Relaxed point defects in La4Ga2O9 (P21/c)

Each is one defect in a periodic cell, named by the atoms that it adds and removes. Nearby atoms may have rearranged, and its site needn't be the most stable one. Unless it was free, the lattice is the bulk crystal's, which may come from another functional.

Ti in place of one La atom (Ga16La31O72Ti, charge -1), loosely relaxed in r2SCAN:
120
Lattice="-4.1064 0 -10.9514 7.985 -11.2124 0.0027 -7.985 -11.2124 -0.0027" pbc="T T T"
O -0.746 -14.242 -10.693
O -5.172 -3.058 -10.554
O -9.019 -14.325 -10.516
O -5.391 -14.34 -10.503
La -3.008 -1.551 -10.264
La -7.178 -12.695 -10.072
La -3.06 -12.557 -10.091
La 0.904 -12.62 -10.02
O -5.106 -11.354 -9.893
O 2.963 -11.364 -9.816
O -9.154 -11.248 -9.82
O -1.056 -11.193 -9.804
O -5.116 -19.635 -9.716
O -5.095 -8.414 -9.664
Ga -3.378 -18.938 -9.634
Ga -3.353 -7.722 -9.627
Ga -6.845 -7.76 -9.533
Ga 1.156 -7.737 -9.456
O -6.997 -6 -9.034
O -3.199 -6.007 -8.965
O -3.221 -17.252 -8.887
O -6.921 -17.248 -8.757
La -1.068 -15.863 -8.837
La -1.072 -4.653 -8.779
La -5.105 -4.506 -8.578
La -5.112 -15.592 -8.442
O -2.839 -14.36 -8.368
O -2.873 -3.116 -8.304
O -2.849 -19.985 -8.198
O -7.338 -14.386 -8.186
O 0.62 -14.374 -8.188
O -2.763 -8.737 -8.207
O 0.744 -8.76 -7.955
O -7.323 -8.722 -8.021
La -5.083 -10.166 -7.852
La 2.955 -10.135 -7.793
O -7.061 -11.568 -7.55
O -3.12 -11.57 -7.619
La -9.123 -10.278 -7.589
La -1.098 -10.261 -7.552
O 1 -11.631 -7.391
O 4.82 -11.561 -7.125
O -5.062 -13.65 -6.979
Ga -3.27 -13.275 -6.89
O 2.896 -14.008 -6.762
Ga -6.852 -13.255 -6.79
Ga -3.341 -2.137 -6.813
Ga 1.151 -13.344 -6.739
O -1.069 -16.797 -6.599
O -5.105 -5.731 -6.545
O -1.032 -5.622 -6.514
La -3.055 -18.176 -6.395
La -3.048 -7.031 -6.361
O -5.049 -16.713 -6.252
La -7.103 -7.01 -6.257
La 0.939 -6.946 -6.249
O -4.837 -8.7 -5.903
O 3.128 -8.568 -5.885
O -1.385 -19.778 -5.698
O -1.383 -8.642 -5.679
O -2.29 -13.467 -5.389
O -7.764 -13.492 -5.247
O -2.893 -2.715 -5.13
O 0.786 -13.824 -5.006
La -1.083 -15.375 -4.579
La 2.971 -15.427 -4.646
La -1.088 -4.188 -4.543
O 0.935 -16.731 -4.361
O -3.194 -16.755 -4.286
Ti -5.013 -15.974 -4.338
O -3.072 -5.647 -4.29
O 1.127 -5.428 -4.308
Ga -5.278 -9.162 -4.186
Ga 2.699 -9.069 -4.166
O -7.03 -8.476 -4.178
O -4.974 -14.23 -4.135
O 0.943 -8.399 -4.147
Ga -0.813 -20.287 -4.043
Ga -0.801 -9.084 -4.012
O -5.085 -10.898 -3.57
O 2.874 -10.795 -3.551
O -8.948 -10.821 -3.517
La -3.054 -12.348 -3.372
La 4.985 -12.173 -3.372
O -0.987 -10.821 -3.443
La -7.047 -12.411 -3.27
La 0.925 -12.319 -3.098
O 3.149 -13.657 -2.878
O -4.72 -8.111 -2.765
O -1.252 -13.697 -2.729
O 3.284 -8.051 -2.734
O -1.306 -2.455 -2.701
O -1.258 -19.291 -2.53
O -1.232 -8.051 -2.524
La 0.989 -17.943 -2.341
O -5.038 -16.327 -2.296
La 0.994 -6.694 -2.286
La -3.058 -6.572 -2.089
La -3.034 -17.747 -2.044
O -0.913 -5.213 -1.953
O -0.931 -16.442 -1.931
O 2.866 -16.425 -1.93
Ga -4.853 -14.428 -1.557
O 1.148 -2.867 -1.5
Ga 2.718 -14.674 -1.388
Ga -0.775 -14.732 -1.261
Ga -0.624 -3.501 -1.333
O 0.972 -14.044 -1.197
O -7.028 -11.169 -1.164
O -3.001 -11.228 -1.162
O 5.015 -11.213 -1.128
O 0.993 -11.091 -1.073
La -4.986 -9.881 -0.941
La 3.024 -9.794 -0.891
La -0.966 -21.126 -0.81
La -1.083 -9.877 -0.825
O 1.246 -19.383 -0.387
O 1.257 -8.11 -0.393
O -3.316 -8.242 -0.243
O 4.549 -8.045 -0.149

Ti in place of one La atom (Ga16La31O72Ti, charge -3), loosely relaxed in r2SCAN:
120
Lattice="-4.1064 0 -10.9514 7.985 -11.2124 0.0027 -7.985 -11.2124 -0.0027" pbc="T T T"
O -8.663 -14.288 -10.731
O -0.833 -14.232 -10.677
O -5.319 -14.248 -10.523
O -5.376 -2.977 -10.503
La -3.118 -12.643 -10.151
La -7.122 -12.603 -10.01
La 0.819 -12.586 -9.966
La -3.147 -1.233 -9.986
O -9.085 -11.169 -9.851
O -5.073 -11.315 -9.818
Ga -3.286 -18.895 -9.682
O -1.205 -11.27 -9.73
Ga -0.044 -7.582 -9.673
O -4.935 -19.759 -9.559
O 2.795 -11.151 -9.594
O -4.97 -8.334 -9.619
Ga -3.008 -7.727 -9.635
Ga -6.725 -7.732 -9.502
O -3.281 -17.081 -9.326
O -7.021 -5.99 -8.992
O 0.95 -6.08 -8.916
O -3.254 -6.022 -8.884
La -1.121 -15.895 -8.808
La -1.098 -4.676 -8.842
La -5.179 -15.81 -8.636
La -5.118 -4.49 -8.587
O -2.213 -19.544 -8.359
O -2.885 -14.356 -8.367
O -2.932 -3.184 -8.422
Ti 2.282 -9.712 -8.299
O 0.591 -8.887 -8.313
O -7.415 -14.35 -8.188
O 0.575 -14.31 -8.139
O -2.848 -8.843 -8.116
O -7.133 -8.733 -7.98
La -5.026 -10.059 -7.798
La -9.061 -10.208 -7.619
O 1.012 -11.49 -7.468
La -1.188 -10.355 -7.486
O -2.86 -0.504 -7.537
O -6.98 -11.615 -7.412
O -3.205 -11.641 -7.274
Ga -3.377 -13.412 -6.858
O 2.956 -8.881 -6.908
Ga -3.269 -2.144 -6.893
O 2.933 -13.926 -6.752
Ga -6.842 -13.331 -6.755
Ga 1.208 -13.209 -6.775
O -5.114 -14.067 -6.745
O -5.034 -17.01 -6.569
O -1.101 -16.819 -6.602
O -1.06 -5.578 -6.618
O -5.108 -5.685 -6.549
La 0.927 -7.071 -6.384
La -3.024 -6.991 -6.415
La -3.099 -18.428 -6.343
La -7.136 -6.972 -6.273
O -4.741 -8.656 -5.82
O -1.207 -8.545 -5.788
O -1.247 -19.814 -5.737
O -2.8 -13.866 -5.189
O -2.763 -2.644 -5.208
O 0.704 -13.701 -5.074
O -7.305 -13.742 -5.028
La -4.991 -15.489 -4.658
La 2.999 -15.412 -4.681
La -1.103 -15.429 -4.548
La -1.04 -4.231 -4.546
O 0.97 -16.669 -4.365
O 0.982 -5.549 -4.443
O -3.061 -16.861 -4.303
O 1.193 -8.496 -4.317
O -3.051 -5.623 -4.316
O -7.014 -8.397 -4.168
Ga -5.276 -9.074 -4.133
Ga -0.582 -9.081 -4.14
Ga 3.178 -9.035 -4.128
Ga -0.786 -20.277 -4.038
O -0.915 -10.847 -3.758
O -8.913 -10.814 -3.539
La -2.995 -12.14 -3.358
O -5.13 -10.779 -3.446
La 4.987 -12.117 -3.316
O 2.895 -10.781 -3.215
La 0.975 -12.257 -3.132
La -7.063 -12.32 -3.048
O 3.204 -13.69 -2.916
O -4.843 -13.645 -2.926
O -1.345 -13.652 -2.709
O -1.16 -8.104 -2.653
O -4.717 -8.037 -2.706
O -1.28 -2.431 -2.698
O -1.211 -19.252 -2.555
O 3.1 -7.993 -2.429
La 1.052 -6.793 -2.395
La 1.011 -17.886 -2.324
La -3.069 -17.806 -2.083
La -2.996 -6.579 -2.124
O -0.951 -16.4 -1.956
O 2.873 -5.165 -2.032
O 2.944 -16.424 -1.929
O -0.942 -5.174 -1.919
Ga -5.253 -14.655 -1.414
Ga 2.746 -14.677 -1.411
Ga -0.775 -14.695 -1.295
O 0.986 -14.055 -1.315
O -2.978 -11.219 -1.164
Ga -0.754 -3.461 -1.249
O 0.997 -2.805 -1.155
O 5.018 -11.261 -1.079
O 0.893 -11.145 -1.07
O -7.066 -11.097 -1.004
La -4.973 -9.81 -0.904
La 2.972 -9.819 -0.903
La -1.093 -20.911 -0.712
La -0.999 -9.734 -0.711
O 1.192 -19.379 -0.478
O 1.053 -8.27 -0.474
O 4.904 -8.283 -0.283
O -3.208 -8.217 -0.225

Ti in place of one La atom (Ga16La31O72Ti, charge -2, atomic moments summing to 0.8 μB), loosely relaxed in r2SCAN:
120
Lattice="-4.1064 0 -10.9514 7.985 -11.2124 0.0027 -7.985 -11.2124 -0.0027" pbc="T T T"
O -8.758 -14.23 -10.708
O -5.203 -14.226 -10.525
O -5.313 -3.044 -10.505
La -3.015 -12.685 -10.121
La 0.783 -12.726 -10.114
La -3.098 -1.379 -10.144
La -7.112 -12.603 -10.012
O -1.118 -14.125 -9.862
O 2.889 -11.349 -9.879
O -1.088 -11.144 -9.852
O -5.096 -11.319 -9.833
O -9.109 -11.195 -9.8
O -5.12 -19.668 -9.73
Ga -3.384 -18.932 -9.702
O -5.089 -8.418 -9.695
Ga -3.342 -7.749 -9.665
Ga 1.14 -7.761 -9.558
Ga -6.841 -7.748 -9.54
O -7.015 -17.23 -9.028
O -3.151 -6.034 -9.026
O -3.4 -17.288 -8.932
O -6.9 -6.057 -8.885
La -1.07 -4.658 -8.846
La -5.117 -15.715 -8.603
La -5.125 -4.538 -8.601
Ti -1.094 -15.273 -8.364
O -2.865 -3.144 -8.412
O -2.809 -19.996 -8.289
O -7.386 -14.357 -8.196
O -2.788 -8.788 -8.243
O -2.913 -14.574 -8.098
O 0.688 -14.529 -8.064
O -7.277 -8.789 -8.046
O 0.705 -8.752 -8.045
La 2.919 -10.131 -7.869
La -5.053 -10.118 -7.826
La -1.09 -10.286 -7.628
La -9.115 -10.244 -7.585
O -3.123 -11.668 -7.465
O 0.989 -11.656 -7.468
O 4.811 -11.614 -7.454
O -7.02 -11.612 -7.403
Ga -3.3 -2.151 -6.901
O -1.112 -16.56 -6.793
Ga -6.855 -13.325 -6.756
Ga -3.353 -13.349 -6.794
O 2.943 -13.99 -6.724
O -5.106 -13.949 -6.727
Ga 1.199 -13.328 -6.747
O -5.079 -5.776 -6.574
O -1.034 -5.605 -6.636
La -3.059 -18.115 -6.539
O -5.138 -16.897 -6.543
La -3.028 -7.028 -6.398
La -7.195 -6.871 -6.439
La 0.89 -7.007 -6.275
O -4.669 -8.769 -5.881
O 3.167 -8.627 -5.936
O -1.364 -19.685 -5.786
O -1.314 -8.618 -5.742
O -2.611 -2.571 -5.28
O -2.829 -13.772 -5.107
O 0.579 -13.718 -5.086
O -7.265 -13.797 -5.036
La 2.935 -15.508 -4.654
La -5.026 -15.424 -4.658
O 0.857 -16.719 -4.484
La -1.104 -15.369 -4.53
La -1.072 -4.227 -4.546
O -3.056 -16.808 -4.361
O 0.969 -5.514 -4.363
O -7.007 -8.421 -4.304
O -3.021 -5.658 -4.346
Ga -5.271 -9.1 -4.193
Ga 2.735 -9.055 -4.203
O 0.964 -8.432 -4.184
Ga -0.784 -20.238 -4.134
Ga -0.797 -9.056 -4.046
O -8.948 -10.79 -3.649
O -5.097 -10.8 -3.482
O -0.974 -10.79 -3.485
O 2.911 -10.743 -3.495
La 4.956 -12.224 -3.372
O 3.043 -13.594 -3.312
La -2.982 -12.16 -3.294
La 0.991 -12.358 -3.121
La -7.062 -12.307 -3.14
O -4.835 -13.655 -2.902
O -4.74 -8.057 -2.752
O 3.258 -7.998 -2.779
O -1.238 -2.421 -2.757
O -1.213 -13.649 -2.662
O -1.233 -19.277 -2.604
O -1.246 -8.045 -2.55
La 1.026 -17.898 -2.417
O 2.848 -16.367 -2.286
La 0.995 -6.708 -2.338
La -3.028 -17.758 -2.144
La -3.089 -6.497 -2.093
O 2.896 -5.194 -1.954
O -0.885 -16.392 -1.938
O -0.936 -5.188 -1.949
Ga 3.213 -14.582 -1.498
Ga -5.272 -14.665 -1.41
Ga -0.541 -14.699 -1.272
O 1.233 -14.058 -1.256
Ga -0.813 -3.47 -1.292
O 5.001 -11.222 -1.17
O 0.968 -2.827 -1.246
O -2.99 -11.227 -1.108
O -7.047 -11.095 -1.112
O 0.965 -11.133 -1.067
La 3.013 -9.819 -0.957
La -4.987 -9.801 -0.929
La -1.072 -21.055 -0.839
La -1.017 -9.854 -0.802
O 1.214 -19.354 -0.461
O 1.234 -8.178 -0.431
O -3.324 -8.19 -0.251
O 4.67 -8.183 -0.283

Ti in place of one La atom (Ga16La31O72Ti, atomic moments summing to 0.9 μB), loosely relaxed in r2SCAN:
120
Lattice="-4.1064 0 -10.9514 7.985 -11.2124 0.0027 -7.985 -11.2124 -0.0027" pbc="T T T"
O -8.808 -14.109 -10.78
O -0.808 -14.235 -10.684
O -5.295 -3.069 -10.551
O -5.342 -14.265 -10.522
La -3.035 -1.423 -10.211
La -3.079 -12.576 -10.127
La -7.106 -12.587 -10.031
La 0.878 -12.62 -10.025
O -5.065 -11.288 -9.904
O 2.936 -11.341 -9.852
O -9.123 -11.185 -9.794
O -1.103 -11.2 -9.799
O -5.088 -19.642 -9.67
O -5.091 -8.343 -9.69
Ga -3.325 -7.714 -9.674
Ga -3.34 -18.97 -9.649
Ga 1.154 -7.78 -9.521
Ga -6.854 -7.744 -9.541
O -3.179 -17.265 -8.955
O -6.964 -17.246 -8.972
O -7.033 -5.996 -9.003
O -3.142 -6.007 -8.995
La -1.023 -4.658 -8.939
La -1.09 -15.848 -8.814
La -5.109 -15.698 -8.566
La -5.103 -4.517 -8.617
O -2.983 -14.378 -8.368
O -2.794 -3.133 -8.401
O -2.773 -8.761 -8.251
O -2.797 -19.991 -8.2
O -7.241 -14.404 -8.215
O 0.597 -14.371 -8.193
O -7.293 -8.74 -8.031
O 0.705 -8.747 -7.995
La -5.048 -10.077 -7.858
La 2.952 -10.146 -7.814
La -9.076 -10.277 -7.577
La -1.128 -10.278 -7.566
O -6.907 -11.649 -7.509
O -3.238 -11.639 -7.526
O 0.994 -11.628 -7.405
O 4.852 -11.605 -7.306
Ga -3.299 -2.169 -6.894
O 2.926 -14.006 -6.83
Ga -3.353 -13.354 -6.849
Ga -6.779 -13.341 -6.755
Ga 1.171 -13.346 -6.763
O -1.09 -16.795 -6.586
O -5.094 -5.718 -6.582
O -0.984 -5.569 -6.62
O -5.075 -16.881 -6.516
La -3.054 -18.205 -6.419
O -5.051 -14.062 -6.375
La -3.01 -6.99 -6.421
La -7.103 -6.982 -6.275
La 0.934 -6.956 -6.297
O -4.801 -8.653 -5.899
O 3.137 -8.618 -5.911
O -1.391 -19.804 -5.709
O -1.368 -8.613 -5.725
O -2.361 -13.541 -5.35
O -7.67 -13.523 -5.191
O -2.85 -2.688 -5.197
O 0.8 -13.825 -5.031
Ti -4.979 -15.665 -4.787
La 2.986 -15.419 -4.678
La -1.088 -15.375 -4.555
La -1.067 -4.172 -4.575
O 0.952 -16.723 -4.379
O -3.321 -16.578 -4.342
O -3.041 -5.638 -4.349
O 1.293 -5.235 -4.33
Ga -5.279 -9.127 -4.196
Ga 2.687 -9.057 -4.187
O -7.032 -8.455 -4.207
O 0.948 -8.338 -4.195
Ga -0.789 -9.048 -4.053
Ga -0.809 -20.275 -4.047
O -5.111 -10.864 -3.567
O -8.948 -10.806 -3.503
O -0.965 -10.797 -3.512
O 2.857 -10.773 -3.538
La -3.024 -12.265 -3.394
La 4.975 -12.169 -3.38
O -4.771 -14.097 -3.172
La -7.069 -12.371 -3.206
La 0.923 -12.321 -3.124
O 3.169 -13.654 -2.902
O -4.729 -8.089 -2.765
O 3.268 -8.021 -2.769
O -1.3 -13.673 -2.714
O -1.335 -2.449 -2.727
O -1.255 -19.257 -2.557
O -1.226 -8.047 -2.551
La 0.989 -17.926 -2.355
La 1.06 -6.652 -2.3
La -3.088 -17.735 -2.059
La -3.044 -6.568 -2.139
O 2.891 -16.416 -1.963
O -0.916 -5.2 -1.998
O -0.962 -16.419 -1.95
Ga -5.229 -14.767 -1.492
Ga 2.731 -14.672 -1.411
O 2.884 -5.386 -1.355
O 1.018 -2.845 -1.371
Ga -0.764 -14.715 -1.279
O 0.981 -14.045 -1.259
Ga -0.743 -3.495 -1.323
O -3.013 -11.252 -1.178
O 4.993 -11.241 -1.149
O -7.018 -11.135 -1.144
O 0.97 -11.111 -1.1
La -4.974 -9.829 -0.941
La 3.013 -9.819 -0.929
La -1.029 -21.074 -0.823
La -1.052 -9.826 -0.84
O 1.23 -19.385 -0.419
O 1.221 -8.171 -0.444
O -3.307 -8.215 -0.259
O 4.688 -8.209 -0.246

Ti in place of one La atom (Ga16La31O72Ti, charge +1), loosely relaxed in HSE06:
120
Lattice="-4.1064 0 -10.9514 7.985 -11.2124 0.0027 -7.985 -11.2124 -0.0027" pbc="T T T"
O -8.772 -14.136 -10.84
O -0.828 -14.258 -10.68
O -5.285 -3.101 -10.573
O -5.354 -14.297 -10.533
La -3.019 -1.423 -10.235
La -3.082 -12.573 -10.126
La -7.113 -12.598 -10.041
La 0.871 -12.636 -10.036
O 2.943 -11.361 -9.86
O -5.076 -11.307 -9.907
O -9.116 -11.194 -9.803
O -1.107 -11.207 -9.799
O -5.091 -19.654 -9.666
Ga -3.351 -18.964 -9.65
O -5.091 -8.349 -9.682
Ga -3.331 -7.716 -9.655
Ga 1.162 -7.779 -9.509
Ga -6.852 -7.743 -9.537
O -7.042 -6.003 -8.983
O -3.118 -6.014 -8.977
O -6.948 -17.257 -8.93
O -3.211 -17.275 -8.918
La -1.016 -4.638 -8.908
La -1.084 -15.838 -8.796
La -5.107 -15.684 -8.594
La -5.104 -4.529 -8.611
O -2.767 -3.125 -8.399
O -3.016 -14.381 -8.347
O -2.797 -19.977 -8.203
O -7.202 -14.405 -8.204
O 0.596 -14.368 -8.187
O -2.783 -8.766 -8.239
O -7.293 -8.739 -8.029
O 0.703 -8.734 -7.985
La -5.055 -10.09 -7.853
La 2.958 -10.158 -7.819
La -9.08 -10.273 -7.598
La -1.129 -10.279 -7.58
O -6.894 -11.666 -7.492
O -3.243 -11.652 -7.521
O 1.004 -11.631 -7.416
O 4.852 -11.609 -7.329
Ga -3.3 -2.164 -6.902
O 2.932 -14.016 -6.837
Ga -3.34 -13.354 -6.832
Ga 1.184 -13.34 -6.768
Ga -6.782 -13.346 -6.738
O -1.12 -16.793 -6.562
O -5.098 -5.729 -6.58
O -0.95 -5.571 -6.593
La -3.05 -18.226 -6.451
O -5.069 -16.766 -6.454
La -3.017 -6.993 -6.409
O -5.04 -14.076 -6.284
La -7.104 -6.972 -6.268
La 0.913 -6.981 -6.319
O -4.783 -8.676 -5.888
O 3.131 -8.591 -5.91
O -1.404 -19.797 -5.707
O -1.325 -8.593 -5.729
O -2.359 -13.536 -5.341
O -7.662 -13.543 -5.184
O -2.846 -2.676 -5.205
O 0.792 -13.816 -5.042
Ti -4.979 -15.646 -4.85
La 2.975 -15.432 -4.68
La -1.067 -15.35 -4.56
La -1.101 -4.146 -4.573
O 0.942 -16.711 -4.379
O -3.047 -5.626 -4.352
O -3.456 -16.538 -4.344
O 1.459 -5.196 -4.292
Ga -5.285 -9.14 -4.197
Ga 2.686 -9.047 -4.19
O -7.036 -8.453 -4.214
O 0.953 -8.302 -4.191
Ga -0.813 -20.267 -4.05
Ga -0.779 -9.041 -4.051
O -5.115 -10.873 -3.565
O -8.954 -10.794 -3.503
O -0.965 -10.789 -3.523
O 2.845 -10.761 -3.547
La -3.005 -12.242 -3.398
La 4.963 -12.171 -3.363
O -4.798 -14.177 -3.273
La -7.085 -12.343 -3.219
La 0.935 -12.312 -3.115
O 3.16 -13.664 -2.89
O -4.741 -8.101 -2.767
O 3.272 -8.036 -2.76
O -1.315 -13.669 -2.715
O -1.329 -2.444 -2.729
O -1.261 -19.259 -2.558
O -1.224 -8.058 -2.547
La 0.98 -17.931 -2.362
La 1.065 -6.683 -2.266
La -3.053 -6.582 -2.15
O -0.878 -5.188 -2.056
La -3.095 -17.77 -2.023
O -0.989 -16.408 -1.977
O 2.879 -16.419 -1.974
Ga -5.23 -14.787 -1.541
Ga 2.71 -14.686 -1.407
O 2.887 -5.394 -1.401
O 1.036 -2.829 -1.4
Ga -0.773 -14.716 -1.29
O 0.966 -14.042 -1.264
Ga -0.722 -3.5 -1.341
O -3.009 -11.259 -1.182
O 4.99 -11.23 -1.141
O -7.021 -11.127 -1.143
O 0.965 -11.104 -1.092
La -4.967 -9.826 -0.947
La 3.007 -9.827 -0.919
La -1.023 -21.081 -0.824
La -1.065 -9.833 -0.828
O 1.238 -19.361 -0.407
O 1.231 -8.155 -0.421
O -3.307 -8.205 -0.251
O 4.678 -8.183 -0.226

Ti in place of one La atom (Ga16La31O72Ti, atomic moments summing to 0.9 μB), relaxed in HSE06:
120
Lattice="-4.1064 0 -10.9514 7.985 -11.2124 0.0027 -7.985 -11.2124 -0.0027" pbc="T T T"
O -8.8 -14.139 -10.776
O -0.811 -14.248 -10.685
O -5.309 -3.084 -10.555
O -5.356 -14.284 -10.529
La -3.027 -1.412 -10.21
La -3.083 -12.564 -10.125
La -7.109 -12.598 -10.031
La 0.871 -12.623 -10.028
O -5.072 -11.295 -9.907
O 2.935 -11.349 -9.857
O -9.117 -11.186 -9.8
O -1.106 -11.201 -9.802
O -5.088 -19.641 -9.674
Ga -3.346 -18.956 -9.654
O -5.09 -8.355 -9.693
Ga -3.332 -7.712 -9.673
Ga 1.158 -7.771 -9.521
Ga -6.846 -7.74 -9.544
O -3.183 -17.26 -8.953
O -6.965 -17.244 -8.963
O -7.03 -6 -8.999
O -3.141 -6.011 -8.989
La -1.021 -4.638 -8.899
La -1.084 -15.84 -8.804
La -5.106 -15.688 -8.559
La -5.105 -4.52 -8.609
O -2.983 -14.368 -8.362
O -2.8 -3.124 -8.393
O -2.779 -8.756 -8.252
O -2.8 -19.981 -8.213
O -7.234 -14.393 -8.202
O 0.597 -14.358 -8.185
O -7.289 -8.735 -8.037
O 0.706 -8.74 -8.002
La -5.049 -10.083 -7.863
La 2.952 -10.137 -7.823
La -9.085 -10.263 -7.595
La -1.123 -10.265 -7.585
O -6.906 -11.649 -7.515
O -3.23 -11.64 -7.543
O 1 -11.625 -7.413
O 4.846 -11.608 -7.339
Ga -3.306 -2.158 -6.893
O 2.925 -14.009 -6.823
Ga -3.35 -13.343 -6.847
Ga 1.178 -13.333 -6.762
Ga -6.774 -13.33 -6.748
O -1.09 -16.801 -6.582
O -5.094 -5.726 -6.576
O -0.986 -5.581 -6.607
O -5.073 -16.893 -6.521
La -3.053 -18.215 -6.43
O -5.047 -14.056 -6.382
La -3.016 -7 -6.411
La -7.099 -6.977 -6.27
La 0.936 -6.954 -6.3
O -4.79 -8.683 -5.894
O 3.159 -8.644 -5.901
O -1.386 -19.819 -5.709
O -1.371 -8.635 -5.721
O -2.377 -13.53 -5.345
O -7.651 -13.514 -5.183
O -2.842 -2.661 -5.202
O 0.792 -13.798 -5.037
Ti -4.979 -15.67 -4.808
La 2.981 -15.428 -4.677
La -1.089 -15.364 -4.562
La -1.064 -4.161 -4.577
O 0.95 -16.712 -4.381
O -3.321 -16.572 -4.352
O -3.045 -5.628 -4.354
O 1.291 -5.239 -4.346
Ga -5.281 -9.14 -4.197
Ga 2.686 -9.071 -4.189
O -7.028 -8.453 -4.212
O 0.95 -8.343 -4.207
Ga -0.801 -20.281 -4.051
Ga -0.784 -9.059 -4.056
O -5.114 -10.867 -3.559
O -8.947 -10.801 -3.49
O -0.957 -10.796 -3.493
O 2.853 -10.776 -3.527
La -3.028 -12.274 -3.374
La 4.976 -12.178 -3.36
La -7.063 -12.366 -3.193
O -4.781 -14.063 -3.149
La 0.928 -12.32 -3.111
O 3.165 -13.668 -2.892
O -4.734 -8.101 -2.77
O 3.264 -8.038 -2.772
O -1.299 -13.678 -2.712
O -1.326 -2.454 -2.721
O -1.25 -19.266 -2.564
O -1.227 -8.06 -2.559
La 0.986 -17.928 -2.364
La 1.053 -6.663 -2.31
La -3.05 -6.579 -2.155
La -3.089 -17.756 -2.07
O -0.965 -16.417 -1.954
O 2.884 -16.418 -1.966
O -0.909 -5.199 -2.003
Ga -5.233 -14.766 -1.489
Ga 2.719 -14.682 -1.405
O 2.885 -5.378 -1.429
O 1.016 -2.837 -1.354
Ga -0.765 -14.719 -1.279
O 0.976 -14.04 -1.253
Ga -0.739 -3.501 -1.319
O -3.014 -11.251 -1.171
O 4.992 -11.235 -1.142
O -7.019 -11.125 -1.133
O 0.971 -11.103 -1.093
La -4.972 -9.824 -0.942
La 3.012 -9.817 -0.926
La -1.031 -21.079 -0.822
La -1.055 -9.842 -0.843
O 1.238 -19.366 -0.413
O 1.231 -8.156 -0.435
O -3.307 -8.205 -0.256
O 4.683 -8.194 -0.239

Ti in place of one La atom (Ga16La31O72Ti, charge -1), relaxed in HSE06:
120
Lattice="-4.1064 0 -10.9514 7.985 -11.2124 0.0027 -7.985 -11.2124 -0.0027" pbc="T T T"
O -0.743 -14.263 -10.694
O -5.178 -3.068 -10.561
O -5.406 -14.354 -10.511
O -9.018 -14.342 -10.521
La -3.013 -1.548 -10.264
La -7.178 -12.693 -10.074
La -3.058 -12.544 -10.089
La 0.899 -12.616 -10.018
O -5.107 -11.358 -9.897
O 2.958 -11.363 -9.825
O -9.152 -11.248 -9.829
O -1.055 -11.193 -9.81
O -5.115 -19.626 -9.721
O -5.091 -8.412 -9.668
Ga -3.38 -18.928 -9.633
Ga -3.353 -7.71 -9.63
Ga -6.837 -7.747 -9.536
Ga 1.16 -7.721 -9.459
O -6.996 -5.996 -9.024
O -3.2 -6.003 -8.959
O -3.226 -17.254 -8.872
O -6.918 -17.242 -8.751
La -1.069 -15.848 -8.814
La -1.072 -4.64 -8.758
La -5.104 -4.502 -8.569
La -5.113 -15.582 -8.438
O -2.843 -14.353 -8.367
O -2.873 -3.109 -8.299
O -2.854 -19.979 -8.205
O -7.341 -14.375 -8.185
O 0.621 -14.363 -8.184
O -2.761 -8.722 -8.214
O -7.319 -8.71 -8.029
O 0.749 -8.749 -7.966
La -5.084 -10.161 -7.865
La 2.956 -10.127 -7.806
O -7.062 -11.563 -7.553
O -3.119 -11.569 -7.63
La -9.124 -10.264 -7.611
La -1.097 -10.245 -7.576
O 1.005 -11.63 -7.4
O 4.819 -11.56 -7.151
O -5.065 -13.647 -6.993
Ga -3.279 -13.265 -6.893
O 2.896 -14.01 -6.756
Ga -6.849 -13.246 -6.793
Ga -3.346 -2.127 -6.815
Ga 1.158 -13.334 -6.741
O -1.067 -16.798 -6.589
O -5.104 -5.74 -6.542
O -1.036 -5.623 -6.507
La -3.05 -18.183 -6.395
La -3.046 -7.041 -6.356
O -5.045 -16.733 -6.256
La -7.105 -7.005 -6.253
La 0.941 -6.939 -6.253
O -4.822 -8.729 -5.894
O 3.138 -8.586 -5.876
O -1.38 -19.794 -5.696
O -1.383 -8.666 -5.677
O -2.323 -13.465 -5.384
O -7.739 -13.485 -5.243
O -2.889 -2.696 -5.137
O 0.775 -13.801 -5.014
La 2.97 -15.432 -4.65
La -1.082 -15.364 -4.583
La -1.09 -4.178 -4.552
O 0.931 -16.722 -4.364
O -3.184 -16.767 -4.292
Ti -5.009 -15.996 -4.332
O -3.071 -5.64 -4.299
O 1.127 -5.435 -4.317
O -4.968 -14.28 -4.153
Ga -5.282 -9.174 -4.185
Ga 2.696 -9.082 -4.167
O -7.028 -8.477 -4.182
O 0.946 -8.402 -4.151
Ga -0.808 -20.295 -4.044
Ga -0.793 -9.095 -4.017
O -5.097 -10.906 -3.564
O -8.951 -10.82 -3.505
O 2.872 -10.801 -3.545
La -3.048 -12.354 -3.353
O -0.974 -10.821 -3.427
La -7.058 -12.406 -3.253
La 4.979 -12.185 -3.346
La 0.929 -12.327 -3.079
O 3.145 -13.672 -2.865
O -4.724 -8.127 -2.767
O -1.255 -13.711 -2.725
O 3.283 -8.069 -2.737
O -1.305 -2.463 -2.702
O -1.25 -19.299 -2.535
O -1.229 -8.061 -2.533
La 0.987 -17.946 -2.348
O -5.034 -16.34 -2.291
La 0.994 -6.697 -2.297
La -3.035 -17.763 -2.063
La -3.061 -6.59 -2.116
O -0.91 -5.212 -1.96
O -0.93 -16.446 -1.925
O 2.864 -16.431 -1.934
Ga -4.868 -14.435 -1.541
O 1.133 -2.85 -1.486
Ga 2.711 -14.689 -1.381
Ga -0.774 -14.741 -1.258
Ga -0.629 -3.506 -1.333
O 0.97 -14.047 -1.188
O -7.028 -11.153 -1.154
O -3.004 -11.222 -1.155
O 5.018 -11.209 -1.124
O 0.993 -11.081 -1.067
La -4.979 -9.87 -0.935
La 3.028 -9.788 -0.886
La -0.968 -21.125 -0.807
La -1.091 -9.886 -0.827
O 1.256 -19.358 -0.377
O 1.27 -8.087 -0.386
O -3.311 -8.222 -0.241
O 4.545 -8.02 -0.143
